Relaxed structures from a DFT study of N on O's site in amorphous In-Ga-Zn oxide (In:Ga:Zn = 1:4:1)

They can include metastable forms and reference structures, such as a clean host or a free molecule. Learned potentials proposed many of the starting structures, and made any amorphous part.

A periodic cell (Ga48In12NO101Zn12, charge +1), relaxed in r2SCAN:
174
Lattice="12.8583 0 0 0 12.8583 0 0 0 12.8583" pbc="T T T"
O 2.719 10.918 0.138
Ga 11.869 8.245 0.151
Ga 6.232 10.175 0.176
Ga 9.656 2.397 0.265
In 1.773 12.817 0.286
Ga 6.52 6.673 0.442
Ga 3.389 5.173 0.575
O 10.939 6.588 0.643
O 7.513 11.473 0.62
O 6.021 1.218 0.712
O 8.16 5.808 0.817
O 11.178 1.576 0.883
O 6.818 8.5 0.877
Zn 11.638 12.438 0.86
O 4.134 3.473 0.993
O 1.491 2.13 1.187
Ga 5.073 12.476 1.292
Zn 7.009 4.268 1.543
Ga 9.063 11.363 1.631
O 8.582 2.836 1.721
O 2.083 8.798 1.696
O 5.183 10.628 1.678
O 3.435 0.426 1.78
O 0.515 12.22 1.805
Ga 3.13 2.307 1.989
In 12.529 2.737 1.961
O 11.797 8.773 2.027
O 5.96 5.961 2.068
Zn 3.575 9.8 2.187
O 2.979 5.735 2.335
Zn 7.073 1.526 2.394
Ga 11.273 6.033 2.364
O 11.034 4.21 2.503
O 10.63 11.949 2.521
Ga 0.644 8.171 2.586
O 8.915 9.703 2.584
O 0.196 6.355 2.747
In 6.934 8.732 2.913
O 8.273 12.804 2.97
O 6.409 3.172 3.104
Ga 4.565 6.478 3.101
O 5.644 0.045 3.21
Ga 9.412 3.565 3.18
O 4.69 8.331 3.343
Ga 10.41 8.885 3.259
Ga 1.573 5.371 3.523
O 10.146 7.037 3.484
Ga 0.338 12.825 3.458
O 11.95 1.333 3.59
O 0.875 3.669 3.596
Ga 10.057 0.449 3.658
O 3.617 2.491 3.795
In 3.721 0.067 4.041
O 3.362 10.756 4.026
Ga 7.008 11.98 4.058
Ga 5.131 3.584 4.265
O 8.578 4.649 4.346
O 0.777 8.692 4.282
O 6.473 10.245 4.297
O 9.619 2.14 4.371
O 1.744 0.563 4.529
O 7.246 7.441 4.509
O 4.665 5.339 4.552
Ga 8.767 6.407 4.572
Zn 1.811 2.572 4.837
Ga 4.741 9.636 4.822
Zn 1.629 10.317 4.76
O 0.02 11.563 4.794
Zn 11.678 2.564 5.114
O 2.087 6.115 5.116
O 10.675 9.342 5.116
O 10.031 12.351 5.292
Ga 11.276 11.021 5.526
O 7.272 12.555 5.821
O 10.933 4.1 5.929
O 4.468 0.544 5.956
Zn 9.144 3.251 6.019
O 5.336 3.171 6.13
In 1.032 7.653 6.079
O 4.679 8.222 6.153
In 3.835 6.167 6.35
O 9.065 7.14 6.294
O 11.986 6.933 6.371
O 4.747 10.754 6.419
O 12.475 1.655 6.565
Ga 10.591 8.082 6.584
O 1.459 9.652 6.569
In 0.636 12.801 6.599
O 2.229 2.454 6.676
In 7.04 7.615 6.695
Ga 5.669 12.28 6.744
Ga 8.908 12.756 6.735
Ga 3.973 2.066 6.823
Ga 11.661 5.226 7.127
O 5.795 5.991 7.108
O 8.066 4.333 7.152
O 11.885 11.348 7.241
Ga 6.273 4.206 7.327
O 9.218 1.569 7.401
O 0.518 4.801 7.577
Ga 4.735 9.367 7.645
O 2.309 7.138 7.719
O 2.129 12.206 7.832
O 9.084 11.295 7.881
O 3.573 4.791 8.039
O 6.537 9.214 8.029
In 0.554 2.747 8.125
Ga 1.746 10.427 8.147
O 10.783 8.807 8.291
O 10.473 5.865 8.396
Ga 10.746 10.67 8.501
O 6.301 12.415 8.452
O 4.354 1.909 8.609
Ga 1.899 5.396 8.627
Ga 8.812 5.136 8.673
O 7.648 6.611 8.839
O 3.366 9.641 8.804
O 11.483 3.242 8.948
Ga 9.964 2.224 8.958
O 0.543 0.914 9.243
O 5.903 4.094 9.209
Zn 5.711 6.057 9.226
In 7.483 10.734 9.183
Ga 3.987 3.561 9.432
Ga 2.698 7.997 9.528
Ga 5.31 0.648 9.602
O 1.964 3.595 9.613
Ga 2.151 0.073 9.713
O 8.813 3.545 9.663
O 4.462 7.36 9.655
N 0.817 10.187 9.757
In 11.004 7.24 9.894
O 3.93 12.381 9.874
O 1.764 6.504 10.111
O 10.581 1.051 10.307
O 10.783 11.153 10.268
O 8.323 9.235 10.399
Ga 7.887 7.488 10.471
O 1.734 11.205 10.49
Zn 7.231 3.341 10.694
O 7.958 12.048 10.727
Ga 12.413 1.174 10.806
Zn 11.505 3.972 10.795
O 6.208 1.523 10.925
O 12.134 5.781 10.86
O 9.308 6.397 10.914
Ga 12.476 10.81 11.102
In 3.832 10.786 11.202
O 3.911 3.241 11.257
Ga 9.645 12.616 11.28
O 2.221 1.076 11.417
O 6.471 6.872 11.416
O 11.002 8.611 11.433
O 2.926 8.696 11.376
O 0.028 2.776 11.542
Ga 1.923 2.995 11.463
Ga 4.701 7.768 11.455
O 5.484 9.483 11.474
Zn 9.623 9.927 11.585
Ga 0.88 6.075 11.672
O 12.612 12.554 11.903
Ga 7.004 0.149 12.15
O 10.138 3.923 12.23
O 8.706 1.04 12.341
O 5.352 11.982 12.286
O 6.624 3.835 12.441
Ga 5.241 2.656 12.465
O 1.858 4.707 12.467
Ga 9.595 5.646 12.591
O 0.004 9.944 12.664
O 4.417 6.564 12.838
O 0.709 7.486 12.796
Ga 1.735 9.235 12.768
O 10.074 11.406 12.775

A periodic cell (Ga48In12NO101Zn12, charge +1), relaxed in HSE06:
174
Lattice="12.8583 0 0 0 12.8583 0 0 0 12.8583" pbc="T T T"
Ga 11.873 8.237 0.148
O 2.697 10.934 0.126
Ga 6.22 10.184 0.198
Ga 9.657 2.404 0.265
In 1.764 12.825 0.291
Ga 6.53 6.695 0.456
Ga 3.385 5.176 0.575
O 7.511 11.473 0.627
O 6.015 1.219 0.707
O 10.936 6.588 0.651
O 8.159 5.814 0.813
O 11.181 1.601 0.889
O 6.815 8.516 0.909
Zn 11.63 12.464 0.858
O 4.116 3.468 0.977
O 1.479 2.135 1.213
Ga 5.061 12.486 1.288
Zn 7.006 4.272 1.528
Ga 9.063 11.359 1.625
O 8.588 2.845 1.723
O 2.08 8.801 1.678
O 5.156 10.647 1.674
O 3.429 0.432 1.779
O 0.504 12.246 1.805
Ga 3.125 2.308 1.989
In 12.528 2.731 1.991
O 11.806 8.759 2.032
O 5.954 5.963 2.059
Zn 3.573 9.784 2.21
O 2.98 5.728 2.338
Zn 7.067 1.536 2.388
Ga 11.284 6.035 2.365
O 11.042 4.214 2.507
O 10.612 11.967 2.509
Ga 0.656 8.166 2.581
O 8.929 9.703 2.589
O 0.205 6.354 2.746
In 6.951 8.739 2.931
O 8.263 12.811 2.979
O 6.409 3.182 3.104
Ga 4.566 6.478 3.093
O 5.632 0.047 3.212
Ga 9.422 3.569 3.177
O 4.701 8.329 3.343
Ga 10.418 8.878 3.257
Ga 1.575 5.366 3.527
O 10.154 7.035 3.487
Ga 0.343 12.827 3.466
O 11.952 1.325 3.599
O 0.875 3.669 3.61
Ga 10.046 0.448 3.659
O 3.621 2.501 3.786
In 3.721 0.057 4.04
O 3.358 10.75 4.045
Ga 6.999 11.993 4.058
Ga 5.129 3.59 4.259
O 8.601 4.657 4.345
O 0.832 8.665 4.277
O 6.47 10.256 4.282
O 9.629 2.144 4.365
O 1.758 0.553 4.52
O 4.666 5.345 4.548
O 7.265 7.453 4.515
Ga 8.778 6.412 4.577
Zn 1.822 2.558 4.839
Ga 4.748 9.636 4.816
Zn 1.624 10.306 4.794
O 0.022 11.569 4.806
Zn 11.663 2.548 5.132
O 2.09 6.1 5.122
O 10.695 9.338 5.114
O 10.028 12.346 5.289
Ga 11.274 11.021 5.523
O 7.272 12.551 5.823
O 4.475 0.541 5.948
Zn 9.139 3.263 6.014
O 10.935 4.09 5.955
O 5.338 3.178 6.122
In 1.033 7.632 6.076
O 4.677 8.227 6.143
In 3.84 6.171 6.341
O 9.064 7.157 6.295
O 11.99 6.929 6.386
O 4.762 10.752 6.412
O 12.521 1.658 6.558
Ga 10.599 8.08 6.587
O 1.381 9.633 6.594
In 0.612 12.782 6.625
O 2.253 2.478 6.679
In 7.044 7.618 6.693
Ga 5.672 12.28 6.742
Ga 8.909 12.752 6.733
Ga 3.985 2.064 6.813
Ga 11.663 5.222 7.141
O 5.799 6.003 7.098
O 8.055 4.332 7.152
O 11.859 11.358 7.241
Ga 6.263 4.215 7.322
O 9.232 1.558 7.402
O 0.516 4.798 7.593
Ga 4.736 9.369 7.631
O 2.326 7.127 7.701
O 2.107 12.182 7.83
O 9.077 11.291 7.878
O 3.593 4.801 8.042
O 6.536 9.21 8.018
In 0.569 2.749 8.124
Ga 1.724 10.407 8.158
O 10.78 8.802 8.292
O 10.468 5.862 8.404
Ga 10.734 10.661 8.499
O 6.287 12.392 8.454
O 4.384 1.906 8.593
Ga 1.914 5.396 8.613
Ga 8.807 5.128 8.667
O 3.352 9.617 8.773
O 7.643 6.596 8.854
Ga 9.973 2.22 8.957
O 11.495 3.226 8.95
O 0.56 0.922 9.237
O 5.902 4.097 9.198
Zn 5.705 6.06 9.211
In 7.488 10.732 9.177
Ga 3.995 3.549 9.42
Ga 2.717 7.986 9.526
Ga 5.311 0.64 9.599
O 8.814 3.538 9.65
O 1.983 3.593 9.598
Ga 2.148 0.062 9.72
O 4.466 7.354 9.68
N 0.828 10.237 9.789
In 10.994 7.233 9.903
O 3.928 12.388 9.889
O 1.75 6.513 10.084
O 10.584 1.041 10.301
O 10.77 11.141 10.262
O 8.302 9.233 10.394
Ga 7.88 7.484 10.477
O 1.753 11.206 10.479
Zn 7.224 3.322 10.678
O 7.959 12.041 10.727
Ga 12.419 1.17 10.794
Zn 11.514 3.974 10.798
O 6.213 1.51 10.918
O 12.136 5.789 10.857
O 9.307 6.415 10.929
Ga 12.452 10.806 11.11
O 3.916 3.21 11.239
In 3.829 10.8 11.223
Ga 9.639 12.618 11.279
O 2.202 1.073 11.426
Ga 1.929 2.993 11.443
O 6.471 6.901 11.443
O 11.001 8.605 11.433
O 2.918 8.704 11.367
O 0.038 2.772 11.518
Ga 4.693 7.773 11.473
O 5.456 9.49 11.513
Zn 9.618 9.922 11.57
Ga 0.887 6.081 11.655
O 12.604 12.551 11.891
Ga 7.006 0.148 12.15
O 10.129 3.928 12.226
O 8.708 1.044 12.339
O 5.356 11.988 12.291
O 6.623 3.823 12.431
O 1.875 4.715 12.436
Ga 5.239 2.656 12.462
Ga 9.595 5.649 12.595
O 12.853 9.935 12.662
O 4.407 6.568 12.843
O 0.708 7.484 12.783
Ga 1.729 9.245 12.757
O 10.066 11.409 12.766

A periodic cell (Ga48In12NO101Zn12, net moment 1 μB), relaxed in r2SCAN:
174
Lattice="12.8583 0 0 0 12.8583 0 0 0 12.8583" pbc="T T T"
Ga 11.856 8.115 0.058
Ga 6.169 10.188 0.139
In 1.765 0.042 0.31
Ga 9.653 2.447 0.287
Ga 6.481 6.698 0.367
Ga 3.428 5.168 0.566
O 10.949 6.495 0.622
O 7.454 11.489 0.645
O 5.997 1.214 0.733
O 8.138 5.865 0.748
O 11.161 1.619 0.928
O 6.734 8.522 0.869
Zn 11.604 12.503 0.904
O 4.144 3.464 1.024
O 1.484 2.101 1.264
Ga 5.043 12.469 1.284
Zn 7.018 4.317 1.545
O 5.058 10.621 1.612
Ga 9.024 11.367 1.612
O 8.581 2.89 1.743
O 2.024 8.914 1.679
O 3.422 0.425 1.793
O 0.498 12.187 1.796
O 11.779 8.76 1.945
Ga 3.139 2.313 2.034
In 12.529 2.765 2.001
O 5.953 5.995 2.035
O 3 5.78 2.31
Zn 3.582 9.704 2.321
Zn 7.066 1.538 2.391
Ga 11.271 6.021 2.36
O 8.887 9.699 2.539
O 10.583 11.953 2.515
O 11.037 4.208 2.585
Ga 0.615 8.215 2.584
O 0.191 6.386 2.748
In 6.906 8.73 2.905
O 8.25 12.829 3
O 6.429 3.189 3.11
Ga 4.583 6.465 3.121
O 5.629 0.031 3.211
Ga 9.398 3.568 3.232
Ga 10.396 8.888 3.187
O 10.116 7.042 3.438
O 4.674 8.32 3.403
Ga 0.35 12.82 3.443
Ga 1.591 5.413 3.505
O 11.947 1.318 3.595
O 0.932 3.694 3.58
Ga 10.039 0.455 3.674
O 3.657 2.483 3.833
In 3.734 0.059 4.084
O 3.382 10.747 4.097
Ga 6.99 11.998 4.095
Ga 5.183 3.571 4.312
O 0.812 8.713 4.284
O 6.449 10.257 4.286
O 9.623 2.147 4.416
O 8.567 4.656 4.402
O 1.751 0.572 4.505
O 7.221 7.463 4.516
O 4.687 5.32 4.558
Ga 8.738 6.43 4.551
Zn 1.825 2.588 4.846
O 0.026 11.561 4.777
Ga 4.757 9.63 4.93
Zn 1.653 10.321 4.861
O 10.681 9.361 5.034
Zn 11.633 2.543 5.134
O 2.129 6.147 5.087
O 10.017 12.351 5.307
Ga 11.281 11.026 5.508
O 10.971 4.127 5.937
O 7.247 12.547 5.869
O 4.476 0.555 5.997
Zn 9.165 3.36 6.101
In 1.078 7.667 6.101
O 5.443 3.176 6.173
O 9.087 7.141 6.247
O 4.649 8.218 6.23
O 12.014 6.97 6.348
In 3.872 6.148 6.364
O 12.485 1.638 6.543
Ga 10.594 8.104 6.505
O 4.75 10.721 6.51
O 1.486 9.647 6.648
In 0.669 12.793 6.564
O 2.247 2.402 6.675
Ga 8.897 12.802 6.748
Ga 4.018 2.12 6.845
In 7.096 7.626 6.779
Ga 5.639 12.261 6.81
Ga 11.677 5.272 7.134
O 5.835 5.993 7.109
O 11.901 11.34 7.223
O 8.176 4.424 7.324
O 9.214 1.614 7.408
Ga 6.378 4.244 7.392
O 0.527 4.791 7.589
O 2.333 7.017 7.704
Ga 4.685 9.311 7.78
O 2.035 12.112 7.843
O 3.606 4.665 7.956
O 9.071 11.403 7.958
In 0.528 2.741 8.103
O 6.534 9.256 8.051
O 10.611 8.879 8.172
Ga 1.558 10.315 8.363
O 10.61 5.982 8.454
Ga 10.723 10.7 8.462
O 6.235 12.39 8.532
O 4.43 1.93 8.619
Ga 1.966 5.304 8.622
O 7.692 6.735 8.797
Ga 8.957 5.274 8.926
O 3.313 9.704 8.92
Ga 9.932 2.245 8.992
O 11.468 3.237 8.976
O 0.452 0.954 9.249
N 0.655 8.67 9.225
In 7.469 10.748 9.231
O 5.922 4.172 9.267
Zn 5.776 6.154 9.256
Ga 4.038 3.567 9.447
O 4.468 7.489 9.5
Ga 2.512 7.941 9.51
O 1.995 3.509 9.576
In 11.614 7.512 9.648
Ga 2.021 0.049 9.681
Ga 5.237 0.629 9.662
O 8.831 3.546 9.742
O 3.801 12.408 9.883
O 1.295 11.186 10.12
O 2.154 6.223 10.227
O 10.985 11.073 10.233
O 10.549 1.035 10.332
Ga 8.011 7.55 10.453
O 8.335 9.32 10.486
Zn 7.217 3.384 10.712
O 7.955 12.111 10.743
Ga 12.372 1.275 10.824
Zn 11.526 4.087 10.775
O 12.289 5.838 10.765
O 9.218 6.188 10.776
O 6.167 1.533 10.955
In 3.772 10.739 11.077
Ga 12.632 11.039 11.125
O 3.916 3.255 11.272
O 6.496 6.954 11.329
Ga 4.681 7.78 11.338
O 2.163 1.098 11.396
Ga 1.929 3.004 11.436
O 10.813 8.318 11.428
O 2.895 8.665 11.373
O 5.45 9.507 11.421
Ga 9.601 12.673 11.355
Zn 9.819 9.918 11.53
O 0.02 2.857 11.557
Ga 1.003 6.028 11.657
O 12.594 12.692 11.99
Ga 6.968 0.163 12.164
O 10.184 3.938 12.244
O 5.316 11.989 12.254
O 8.674 1.071 12.422
O 12.805 9.821 12.444
Ga 5.236 2.656 12.482
O 6.615 3.84 12.469
Ga 9.568 5.656 12.51
O 1.865 4.644 12.552
O 4.454 6.53 12.732
Ga 1.706 9.229 12.732
O 2.53 10.991 12.72
O 0.744 7.44 12.789
O 10.071 11.433 12.752

A periodic cell (Ga48In12NO101Zn12, net moment 1 μB), relaxed in HSE06:
174
Lattice="12.8583 0 0 0 12.8583 0 0 0 12.8583" pbc="T T T"
Ga 11.857 8.105 0.052
Ga 6.161 10.191 0.164
In 1.754 0.051 0.315
Ga 9.653 2.453 0.291
Ga 6.482 6.716 0.38
Ga 3.428 5.168 0.571
O 10.937 6.5 0.627
O 7.454 11.486 0.649
O 5.994 1.21 0.729
O 8.13 5.868 0.741
O 11.164 1.644 0.939
O 6.732 8.532 0.902
Zn 11.598 12.529 0.903
O 4.132 3.457 1.011
O 1.474 2.105 1.288
Ga 5.033 12.477 1.279
Zn 7.013 4.316 1.533
O 5.032 10.637 1.603
Ga 9.027 11.357 1.6
O 8.587 2.9 1.747
O 2.021 8.92 1.667
O 3.417 0.43 1.785
O 0.49 12.213 1.798
O 11.785 8.747 1.946
Ga 3.136 2.312 2.033
In 12.53 2.76 2.032
O 5.946 5.992 2.03
O 3.002 5.772 2.317
Zn 3.582 9.692 2.336
Zn 7.059 1.547 2.389
Ga 11.28 6.023 2.357
O 8.9 9.697 2.541
O 10.562 11.973 2.501
O 11.046 4.214 2.585
Ga 0.623 8.211 2.576
O 0.199 6.384 2.744
In 6.923 8.732 2.925
O 8.237 12.839 3.011
O 6.429 3.196 3.115
Ga 4.585 6.462 3.12
O 5.614 0.028 3.213
Ga 9.41 3.573 3.229
Ga 10.403 8.88 3.183
O 10.123 7.04 3.439
O 4.686 8.316 3.403
Ga 1.591 5.41 3.513
Ga 0.355 12.826 3.451
O 11.948 1.312 3.604
O 0.933 3.695 3.594
Ga 10.023 0.457 3.67
O 3.661 2.488 3.825
In 3.733 0.049 4.085
O 3.381 10.742 4.108
Ga 6.981 12.008 4.094
Ga 5.179 3.576 4.31
O 0.845 8.693 4.275
O 6.445 10.265 4.271
O 9.633 2.152 4.409
O 8.591 4.666 4.401
O 1.764 0.559 4.503
O 7.24 7.474 4.527
O 4.685 5.324 4.559
Ga 8.75 6.437 4.557
O 0.025 11.566 4.784
Zn 1.833 2.572 4.851
Ga 4.761 9.629 4.923
Zn 1.646 10.311 4.872
O 10.697 9.358 5.027
O 2.129 6.143 5.092
Zn 11.613 2.524 5.158
O 10.011 12.35 5.299
Ga 11.274 11.029 5.495
O 7.248 12.542 5.871
O 4.488 0.554 5.989
O 10.975 4.118 5.966
Zn 9.158 3.386 6.1
In 1.082 7.66 6.098
O 5.446 3.186 6.17
O 9.094 7.16 6.247
O 4.628 8.228 6.222
In 3.874 6.157 6.361
O 12.023 6.965 6.354
O 12.542 1.646 6.53
Ga 10.611 8.104 6.503
O 4.766 10.723 6.499
In 0.64 12.768 6.588
O 2.276 2.438 6.679
O 1.437 9.639 6.655
Ga 8.899 12.8 6.746
Ga 4.033 2.116 6.838
In 7.114 7.621 6.798
Ga 5.644 12.263 6.809
Ga 11.684 5.271 7.147
O 5.835 6.011 7.104
O 11.87 11.359 7.211
O 8.163 4.432 7.331
O 9.229 1.604 7.409
Ga 6.367 4.259 7.392
O 0.527 4.79 7.612
O 2.34 7.016 7.694
Ga 4.686 9.322 7.761
O 2.018 12.098 7.843
O 3.626 4.686 7.968
O 6.533 9.253 8.041
O 9.067 11.399 7.953
In 0.547 2.744 8.103
O 10.636 8.881 8.164
Ga 1.563 10.299 8.367
O 10.614 5.984 8.463
Ga 10.719 10.698 8.458
O 6.216 12.366 8.538
O 4.452 1.923 8.609
Ga 1.98 5.307 8.615
O 7.685 6.729 8.805
Ga 8.957 5.277 8.931
O 3.317 9.692 8.906
Ga 9.942 2.245 8.99
O 11.483 3.221 8.979
O 0.464 0.96 9.242
N 0.658 8.653 9.226
In 7.477 10.748 9.222
O 5.92 4.174 9.261
Zn 5.764 6.155 9.254
Ga 4.042 3.554 9.437
O 4.461 7.481 9.528
Ga 2.522 7.937 9.509
O 2.013 3.505 9.566
Ga 2.009 0.029 9.689
Ga 5.229 0.617 9.663
O 8.834 3.543 9.729
In 11.625 7.511 9.653
O 3.789 12.401 9.898
O 1.268 11.18 10.106
O 2.141 6.225 10.216
O 10.985 11.066 10.224
O 10.55 1.03 10.329
Ga 7.999 7.546 10.459
O 8.327 9.315 10.467
Zn 7.211 3.364 10.694
O 7.958 12.102 10.743
Ga 12.375 1.275 10.811
Zn 11.534 4.088 10.777
O 12.287 5.845 10.774
O 9.203 6.188 10.781
O 6.168 1.515 10.948
In 3.779 10.744 11.1
Ga 12.622 11.041 11.13
O 3.921 3.22 11.258
O 2.142 1.09 11.401
Ga 1.934 2.999 11.42
O 6.492 6.974 11.35
Ga 4.67 7.782 11.355
O 10.818 8.316 11.421
O 2.888 8.678 11.37
Ga 9.596 12.68 11.355
O 0.03 2.855 11.536
O 5.429 9.507 11.46
Zn 9.817 9.915 11.505
Ga 1.006 6.029 11.652
O 12.583 12.695 11.982
Ga 6.969 0.158 12.162
O 10.174 3.94 12.24
O 5.321 11.991 12.257
O 8.675 1.075 12.421
O 12.797 9.814 12.437
Ga 5.236 2.651 12.478
O 6.617 3.822 12.459
O 1.882 4.646 12.53
Ga 9.562 5.654 12.51
O 4.448 6.532 12.74
Ga 1.697 9.237 12.725
O 2.503 11.008 12.699
O 10.064 11.433 12.741
O 0.741 7.437 12.784

A periodic cell (Ga48In12O102Zn12), relaxed in r2SCAN:
174
Lattice="12.8583 0 0 0 12.8583 0 0 0 12.8583" pbc="T T T"
Ga 11.878 8.099 0.051
Ga 6.179 10.16 0.132
In 1.773 0.023 0.294
Ga 9.677 2.422 0.27
Ga 6.487 6.674 0.349
Ga 3.449 5.145 0.558
O 10.961 6.484 0.611
O 7.463 11.462 0.643
O 6.018 1.186 0.723
O 8.146 5.844 0.736
O 11.186 1.594 0.908
O 6.743 8.497 0.863
Zn 11.619 12.473 0.892
O 4.163 3.439 1.012
O 1.504 2.087 1.24
Ga 5.058 12.443 1.275
Zn 7.034 4.291 1.531
O 5.056 10.594 1.595
Ga 9.038 11.339 1.604
O 8.604 2.866 1.726
O 2.045 8.895 1.663
O 3.434 0.399 1.776
O 0.513 12.171 1.786
Ga 3.156 2.287 2.021
In 12.546 2.739 1.987
O 5.95 5.959 2.008
O 11.805 8.733 1.952
O 3.012 5.754 2.301
Ga 11.291 6.003 2.349
Zn 3.597 9.67 2.338
Zn 7.09 1.511 2.378
O 8.904 9.673 2.537
O 10.593 11.933 2.505
O 11.055 4.188 2.57
Ga 0.645 8.191 2.582
O 0.212 6.361 2.735
In 6.921 8.706 2.902
O 8.259 12.803 2.999
O 6.453 3.161 3.098
Ga 4.597 6.435 3.112
O 5.638 0 3.2
Ga 9.415 3.548 3.217
Ga 10.417 8.867 3.186
O 10.136 7.02 3.43
O 4.692 8.289 3.405
Ga 0.363 12.795 3.436
Ga 1.604 5.386 3.502
O 11.959 1.294 3.582
O 0.946 3.663 3.571
Ga 10.049 0.431 3.668
O 3.677 2.451 3.821
In 3.745 0.027 4.074
O 3.396 10.714 4.114
Ga 6.998 11.973 4.093
Ga 5.205 3.537 4.301
O 0.895 8.663 4.281
O 6.456 10.23 4.284
O 9.636 2.126 4.402
O 8.587 4.636 4.391
O 1.766 0.548 4.494
O 4.707 5.285 4.543
Ga 8.764 6.408 4.548
O 7.24 7.432 4.506
Zn 1.844 2.563 4.84
O 0.039 11.537 4.772
Ga 4.772 9.596 4.947
Zn 1.665 10.296 4.885
O 10.713 9.339 5.032
Zn 11.659 2.533 5.108
O 2.139 6.099 5.092
O 10.02 12.322 5.298
Ga 11.296 11.009 5.511
O 10.987 4.102 5.926
O 7.248 12.506 5.872
O 4.491 0.506 5.992
Zn 9.186 3.324 6.089
In 1.093 7.63 6.119
O 5.468 3.139 6.162
O 9.109 7.137 6.24
O 4.671 8.171 6.229
In 3.894 6.107 6.349
O 12.027 6.926 6.314
O 12.52 1.637 6.516
Ga 10.629 8.079 6.499
O 4.753 10.657 6.542
In 0.68 12.778 6.561
O 2.279 2.388 6.666
O 1.377 9.634 6.664
Ga 8.901 12.766 6.744
Ga 4.046 2.078 6.832
In 7.113 7.598 6.766
Ga 5.64 12.202 6.816
Ga 11.692 5.241 7.128
O 5.862 5.954 7.09
O 11.896 11.36 7.227
O 8.206 4.391 7.315
O 9.229 1.577 7.403
Ga 6.408 4.209 7.381
O 0.55 4.78 7.582
O 2.376 6.995 7.689
Ga 4.694 9.221 7.813
O 2.056 12.085 7.82
O 9.072 11.357 7.946
O 3.636 4.645 7.957
In 0.551 2.73 8.09
O 6.551 9.216 8.055
O 10.71 8.864 8.166
O 10.635 5.974 8.443
Ga 1.537 10.285 8.361
Ga 10.731 10.691 8.461
O 6.245 12.353 8.534
O 4.45 1.896 8.61
Ga 1.995 5.287 8.609
O 7.713 6.701 8.783
O 11.481 3.228 8.95
Ga 8.986 5.251 8.918
O 3.273 9.659 8.897
Ga 9.953 2.221 8.979
O 0.466 0.94 9.223
Zn 5.787 6.128 9.228
In 7.475 10.712 9.234
O 5.945 4.145 9.256
O 0.681 8.62 9.25
Ga 4.061 3.535 9.435
O 4.501 7.501 9.449
Ga 2.486 7.935 9.488
O 2.016 3.498 9.567
In 11.689 7.507 9.621
Ga 2.028 0.017 9.651
Ga 5.248 0.596 9.66
O 8.855 3.522 9.735
O 3.807 12.371 9.867
O 1.259 11.165 10.065
O 2.166 6.228 10.207
O 10.985 11.056 10.235
O 10.571 1.013 10.319
Ga 8.025 7.516 10.438
O 8.36 9.283 10.476
Zn 7.236 3.36 10.698
O 12.326 5.822 10.73
O 7.976 12.077 10.739
Ga 12.396 1.245 10.81
Zn 11.544 4.072 10.754
O 9.231 6.159 10.772
O 6.186 1.502 10.945
In 3.795 10.716 11.073
Ga 12.64 10.992 11.121
O 3.934 3.216 11.26
O 6.503 6.93 11.31
Ga 4.693 7.759 11.305
Ga 9.628 12.639 11.34
O 2.164 1.069 11.37
Ga 1.945 2.978 11.421
O 10.867 8.302 11.395
O 2.915 8.645 11.353
O 5.473 9.486 11.4
O 0.035 2.836 11.532
Zn 9.836 9.879 11.525
Ga 1.028 6.009 11.646
O 12.607 12.659 11.973
Ga 6.991 0.135 12.155
O 10.212 3.919 12.236
O 5.332 11.964 12.242
O 8.7 1.04 12.41
Ga 5.256 2.627 12.471
O 6.634 3.813 12.455
O 1.89 4.623 12.531
Ga 9.581 5.631 12.504
O 12.815 9.811 12.472
O 4.462 6.508 12.702
Ga 1.722 9.204 12.717
O 2.523 10.975 12.681
O 10.082 11.397 12.748
O 0.764 7.419 12.776
